Relaxed structures from a DFT study of CF4 adsorbed on bare MgO(100)

They can include metastable forms and reference structures, such as a clean host or a free molecule. Learned potentials proposed many of the starting structures, and made any amorphous part.

A slab (CF4Mg48O48), relaxed in r2SCAN+rVV10 with the first 32 atoms held:
101
Lattice="11.8655 0 0 0 11.8655 0 0 0 21" pbc="T T F"
O 1.464 1.476 5
O 4.431 1.476 5
O 7.397 1.476 5
O 10.364 1.476 5
Mg 2.948 2.96 5.04
Mg 5.915 2.96 5.04
Mg 8.881 2.96 5.04
Mg 11.847 2.96 5.04
O 1.464 4.442 5
O 4.431 4.442 5
O 7.397 4.442 5
O 10.364 4.442 5
Mg 2.948 5.926 5.04
Mg 5.915 5.926 5.04
Mg 8.881 5.926 5.04
Mg 11.847 5.926 5.04
O 1.464 7.408 5
O 4.431 7.408 5
O 7.397 7.408 5
O 10.364 7.408 5
Mg 2.948 8.892 5.04
Mg 5.915 8.892 5.04
Mg 8.881 8.892 5.04
Mg 11.847 8.892 5.04
O 1.464 10.375 5
O 4.431 10.375 5
O 7.397 10.375 5
O 10.364 10.375 5
Mg 2.948 11.859 5.04
Mg 5.915 11.859 5.04
Mg 8.881 11.859 5.04
Mg 11.847 11.859 5.04
Mg 1.464 1.475 7.122
Mg 4.431 1.476 7.12
Mg 7.397 1.476 7.12
Mg 10.364 1.476 7.121
O 2.948 2.96 7.119
O 5.915 2.959 7.121
O 8.88 2.959 7.12
O 11.846 2.96 7.12
Mg 1.465 4.442 7.119
Mg 4.431 4.443 7.12
Mg 7.397 4.442 7.12
Mg 10.364 4.443 7.12
O 2.948 5.925 7.12
O 5.914 5.926 7.121
O 8.88 5.926 7.12
O 11.847 5.925 7.121
Mg 1.465 7.409 7.12
Mg 4.431 7.409 7.12
Mg 7.397 7.409 7.12
Mg 10.364 7.409 7.12
O 2.949 8.891 7.119
O 5.915 8.892 7.12
O 8.88 8.892 7.12
O 11.846 8.891 7.119
Mg 1.464 10.376 7.121
Mg 4.431 10.376 7.12
Mg 7.397 10.375 7.12
Mg 10.364 10.376 7.12
O 2.949 11.858 7.121
O 5.915 11.858 7.121
O 8.88 11.858 7.121
O 11.846 11.858 7.121
O 1.465 1.478 9.237
O 4.431 1.477 9.242
O 7.397 1.476 9.242
O 10.363 1.477 9.242
Mg 2.948 2.96 9.197
Mg 5.914 2.959 9.2
Mg 8.881 2.959 9.2
Mg 11.847 2.96 9.197
O 1.465 4.442 9.242
O 4.431 4.443 9.241
O 7.397 4.443 9.242
O 10.364 4.443 9.241
Mg 2.948 5.926 9.2
Mg 5.914 5.926 9.2
Mg 8.881 5.926 9.201
Mg 11.847 5.926 9.2
O 1.465 7.408 9.241
O 4.431 7.409 9.241
O 7.397 7.409 9.242
O 10.364 7.409 9.241
Mg 2.947 8.892 9.198
Mg 5.914 8.892 9.201
Mg 8.881 8.892 9.201
Mg 11.848 8.892 9.198
O 1.465 10.372 9.235
O 4.432 10.375 9.242
O 7.397 10.375 9.242
O 10.363 10.375 9.242
Mg 2.949 11.857 9.206
Mg 5.914 11.859 9.2
Mg 8.881 11.859 9.201
Mg 11.845 11.857 9.206
F 0.364 0.13 11.806
F 2.539 0.139 11.819
F 1.442 1.94 12.316
C 1.446 0.625 12.4
F 1.44 0.261 13.67

A slab (CF4Mg48O48), relaxed in r2SCAN+rVV10 with the first 32 atoms held:
101
Lattice="11.8655 0 0 0 11.8655 0 0 0 21" pbc="T T F"
O 1.464 1.476 5
O 4.431 1.476 5
O 7.397 1.476 5
O 10.364 1.476 5
Mg 2.948 2.96 5.04
Mg 5.915 2.96 5.04
Mg 8.881 2.96 5.04
Mg 11.847 2.96 5.04
O 1.464 4.442 5
O 4.431 4.442 5
O 7.397 4.442 5
O 10.364 4.442 5
Mg 2.948 5.926 5.04
Mg 5.915 5.926 5.04
Mg 8.881 5.926 5.04
Mg 11.847 5.926 5.04
O 1.464 7.408 5
O 4.431 7.408 5
O 7.397 7.408 5
O 10.364 7.408 5
Mg 2.948 8.892 5.04
Mg 5.915 8.892 5.04
Mg 8.881 8.892 5.04
Mg 11.847 8.892 5.04
O 1.464 10.375 5
O 4.431 10.375 5
O 7.397 10.375 5
O 10.364 10.375 5
Mg 2.948 11.859 5.04
Mg 5.915 11.859 5.04
Mg 8.881 11.859 5.04
Mg 11.847 11.859 5.04
Mg 1.464 1.476 7.121
Mg 4.431 1.476 7.119
Mg 7.398 1.476 7.12
Mg 10.364 1.476 7.121
O 2.948 2.96 7.12
O 5.914 2.959 7.121
O 8.881 2.959 7.12
O 11.847 2.96 7.121
Mg 1.465 4.443 7.12
Mg 4.431 4.443 7.12
Mg 7.398 4.442 7.12
Mg 10.364 4.442 7.12
O 2.948 5.926 7.121
O 5.914 5.926 7.121
O 8.881 5.926 7.121
O 11.847 5.926 7.121
Mg 1.464 7.409 7.12
Mg 4.431 7.409 7.12
Mg 7.397 7.409 7.12
Mg 10.364 7.409 7.12
O 2.948 8.892 7.119
O 5.914 8.892 7.12
O 8.88 8.891 7.119
O 11.847 8.891 7.12
Mg 1.463 10.376 7.122
Mg 4.431 10.375 7.119
Mg 7.397 10.375 7.12
Mg 10.364 10.375 7.121
O 2.949 11.859 7.119
O 5.914 11.858 7.12
O 8.88 11.859 7.12
O 11.847 11.859 7.122
O 1.467 1.478 9.24
O 4.432 1.476 9.241
O 7.397 1.476 9.241
O 10.363 1.477 9.242
Mg 2.948 2.959 9.2
Mg 5.914 2.959 9.2
Mg 8.881 2.959 9.2
Mg 11.847 2.959 9.2
O 1.465 4.443 9.242
O 4.431 4.443 9.241
O 7.397 4.443 9.242
O 10.364 4.443 9.242
Mg 2.948 5.926 9.2
Mg 5.914 5.926 9.2
Mg 8.881 5.926 9.201
Mg 11.847 5.926 9.201
O 1.465 7.409 9.242
O 4.431 7.409 9.241
O 7.397 7.409 9.241
O 10.364 7.408 9.242
Mg 2.948 8.892 9.197
Mg 5.914 8.892 9.2
Mg 8.881 8.892 9.199
Mg 11.846 8.891 9.203
O 1.466 10.375 9.237
O 4.431 10.375 9.241
O 7.396 10.375 9.241
O 10.361 10.373 9.237
Mg 2.948 11.859 9.197
Mg 5.914 11.858 9.2
Mg 8.881 11.858 9.199
Mg 11.845 11.861 9.209
F 0.074 11.616 11.746
F 0.272 9.461 11.954
F 1.988 10.746 12.274
C 0.682 10.635 12.414
F 0.364 10.734 13.693

A slab (CF4Mg48O48), relaxed in r2SCAN+rVV10 with the first 32 atoms held:
101
Lattice="11.8655 0 0 0 11.8655 0 0 0 21" pbc="T T F"
O 1.464 1.476 5
O 4.431 1.476 5
O 7.397 1.476 5
O 10.364 1.476 5
Mg 2.948 2.96 5.04
Mg 5.915 2.96 5.04
Mg 8.881 2.96 5.04
Mg 11.847 2.96 5.04
O 1.464 4.442 5
O 4.431 4.442 5
O 7.397 4.442 5
O 10.364 4.442 5
Mg 2.948 5.926 5.04
Mg 5.915 5.926 5.04
Mg 8.881 5.926 5.04
Mg 11.847 5.926 5.04
O 1.464 7.408 5
O 4.431 7.408 5
O 7.397 7.408 5
O 10.364 7.408 5
Mg 2.948 8.892 5.04
Mg 5.915 8.892 5.04
Mg 8.881 8.892 5.04
Mg 11.847 8.892 5.04
O 1.464 10.375 5
O 4.431 10.375 5
O 7.397 10.375 5
O 10.364 10.375 5
Mg 2.948 11.859 5.04
Mg 5.915 11.859 5.04
Mg 8.881 11.859 5.04
Mg 11.847 11.859 5.04
Mg 1.464 1.476 7.121
Mg 4.431 1.476 7.12
Mg 7.398 1.476 7.12
Mg 10.365 1.475 7.122
O 2.948 2.96 7.12
O 5.914 2.959 7.121
O 8.88 2.96 7.12
O 11.847 2.96 7.12
Mg 1.465 4.443 7.12
Mg 4.431 4.442 7.12
Mg 7.397 4.443 7.12
Mg 10.364 4.442 7.12
O 2.948 5.926 7.121
O 5.914 5.926 7.121
O 8.881 5.926 7.121
O 11.847 5.926 7.121
Mg 1.464 7.409 7.12
Mg 4.431 7.409 7.12
Mg 7.397 7.409 7.12
Mg 10.364 7.409 7.12
O 2.948 8.892 7.12
O 5.914 8.892 7.121
O 8.88 8.891 7.12
O 11.847 8.891 7.121
Mg 1.464 10.376 7.121
Mg 4.431 10.375 7.12
Mg 7.397 10.375 7.12
Mg 10.364 10.376 7.122
O 2.948 11.858 7.121
O 5.914 11.858 7.121
O 8.88 11.858 7.12
O 11.848 11.858 7.122
O 1.466 1.478 9.24
O 4.431 1.476 9.242
O 7.398 1.476 9.242
O 10.364 1.477 9.239
Mg 2.948 2.959 9.2
Mg 5.914 2.959 9.2
Mg 8.881 2.959 9.198
Mg 11.848 2.96 9.199
O 1.465 4.443 9.242
O 4.431 4.443 9.241
O 7.397 4.443 9.242
O 10.364 4.442 9.242
Mg 2.948 5.926 9.2
Mg 5.914 5.926 9.2
Mg 8.881 5.926 9.201
Mg 11.847 5.926 9.201
O 1.464 7.409 9.242
O 4.431 7.409 9.241
O 7.397 7.409 9.241
O 10.364 7.408 9.242
Mg 2.947 8.893 9.2
Mg 5.914 8.892 9.201
Mg 8.881 8.893 9.2
Mg 11.847 8.892 9.2
O 1.466 10.374 9.241
O 4.431 10.375 9.241
O 7.397 10.375 9.242
O 10.362 10.373 9.24
Mg 2.948 11.859 9.2
Mg 5.914 11.858 9.2
Mg 8.879 11.858 9.2
Mg 11.849 11.856 9.21
F 11.687 0.115 11.762
F 9.595 0.558 12.129
F 11.067 2.145 12.212
C 10.837 0.868 12.461
F 11.019 0.63 13.748

A slab (CF4Mg48O48), relaxed in r2SCAN+rVV10 with the first 32 atoms held:
101
Lattice="11.8655 0 0 0 11.8655 0 0 0 21" pbc="T T F"
O 1.464 1.476 5
O 4.431 1.476 5
O 7.397 1.476 5
O 10.364 1.476 5
Mg 2.948 2.96 5.04
Mg 5.915 2.96 5.04
Mg 8.881 2.96 5.04
Mg 11.847 2.96 5.04
O 1.464 4.442 5
O 4.431 4.442 5
O 7.397 4.442 5
O 10.364 4.442 5
Mg 2.948 5.926 5.04
Mg 5.915 5.926 5.04
Mg 8.881 5.926 5.04
Mg 11.847 5.926 5.04
O 1.464 7.408 5
O 4.431 7.408 5
O 7.397 7.408 5
O 10.364 7.408 5
Mg 2.948 8.892 5.04
Mg 5.915 8.892 5.04
Mg 8.881 8.892 5.04
Mg 11.847 8.892 5.04
O 1.464 10.375 5
O 4.431 10.375 5
O 7.397 10.375 5
O 10.364 10.375 5
Mg 2.948 11.859 5.04
Mg 5.915 11.859 5.04
Mg 8.881 11.859 5.04
Mg 11.847 11.859 5.04
Mg 1.464 1.476 7.121
Mg 4.431 1.476 7.12
Mg 7.398 1.476 7.12
Mg 10.364 1.476 7.121
O 2.948 2.959 7.12
O 5.914 2.959 7.121
O 8.881 2.959 7.121
O 11.847 2.96 7.121
Mg 1.465 4.442 7.12
Mg 4.431 4.442 7.12
Mg 7.398 4.442 7.121
Mg 10.364 4.442 7.121
O 2.948 5.925 7.12
O 5.914 5.926 7.121
O 8.881 5.925 7.121
O 11.847 5.925 7.121
Mg 1.464 7.409 7.121
Mg 4.431 7.409 7.12
Mg 7.398 7.409 7.12
Mg 10.364 7.409 7.121
O 2.949 8.891 7.119
O 5.914 8.892 7.12
O 8.88 8.891 7.119
O 11.847 8.891 7.121
Mg 1.463 10.375 7.122
Mg 4.431 10.375 7.119
Mg 7.397 10.375 7.12
Mg 10.364 10.375 7.122
O 2.949 11.859 7.119
O 5.914 11.858 7.12
O 8.88 11.859 7.119
O 11.847 11.859 7.121
O 1.466 1.476 9.242
O 4.431 1.476 9.241
O 7.397 1.476 9.241
O 10.363 1.477 9.242
Mg 2.948 2.959 9.2
Mg 5.914 2.959 9.201
Mg 8.881 2.959 9.201
Mg 11.847 2.959 9.201
O 1.465 4.442 9.242
O 4.431 4.442 9.242
O 7.397 4.442 9.242
O 10.364 4.442 9.242
Mg 2.948 5.926 9.2
Mg 5.914 5.926 9.201
Mg 8.881 5.926 9.201
Mg 11.847 5.926 9.201
O 1.466 7.408 9.242
O 4.431 7.409 9.241
O 7.397 7.409 9.241
O 10.363 7.408 9.242
Mg 2.949 8.892 9.197
Mg 5.914 8.892 9.2
Mg 8.881 8.893 9.198
Mg 11.845 8.89 9.207
O 1.466 10.375 9.238
O 4.431 10.375 9.242
O 7.397 10.375 9.241
O 10.36 10.375 9.235
Mg 2.949 11.859 9.197
Mg 5.914 11.858 9.2
Mg 8.881 11.858 9.198
Mg 11.845 11.86 9.206
F 0.117 9.288 11.813
F 0.117 11.463 11.812
F 1.92 10.376 12.324
C 0.604 10.376 12.403
F 0.234 10.376 13.671
